Relaxed surfaces of Ge2SeTe (P21/m)

Miller indices refer to the conventional cell with roughly a = 4.4 Å, b = 4.0 Å, c = 11.3 Å, beta = 90.3°. A slab's termination, or an adsorbate's site, needn't be the most stable one. Unless it was free, the lattice is the bulk crystal's, which may come from another functional.

A (001) slab (4 Ge, 2 Se and 2 Te atoms), relaxed in r2SCAN+rVV10:
8
Lattice="4.0311 0 0 0 4.3787 0 0 0 23.0482" pbc="T T F"
Se 1.008 1.119 7.155
Ge 3.023 2.804 7.194
Ge 1.008 0.813 9.665
Te 3.023 3.269 9.912
Te 1.008 1.11 13.136
Ge 3.023 3.565 13.383
Ge 1.008 1.575 15.854
Se 3.023 3.259 15.893

A (001) slab (4 Ge, 2 Se and 2 Te atoms), relaxed in r2SCAN+rVV10:
8
Lattice="4.0311 0 0 0 4.3787 0 0 0 22.6763" pbc="T T F"
Te 1.008 3.363 7.149
Ge 3.023 1.479 7.307
Se 3.023 1.161 9.785
Ge 1.008 3.869 9.863
Ge 3.023 2.879 12.813
Se 1.008 1.208 12.891
Ge 1.008 0.89 15.369
Te 3.023 3.385 15.527
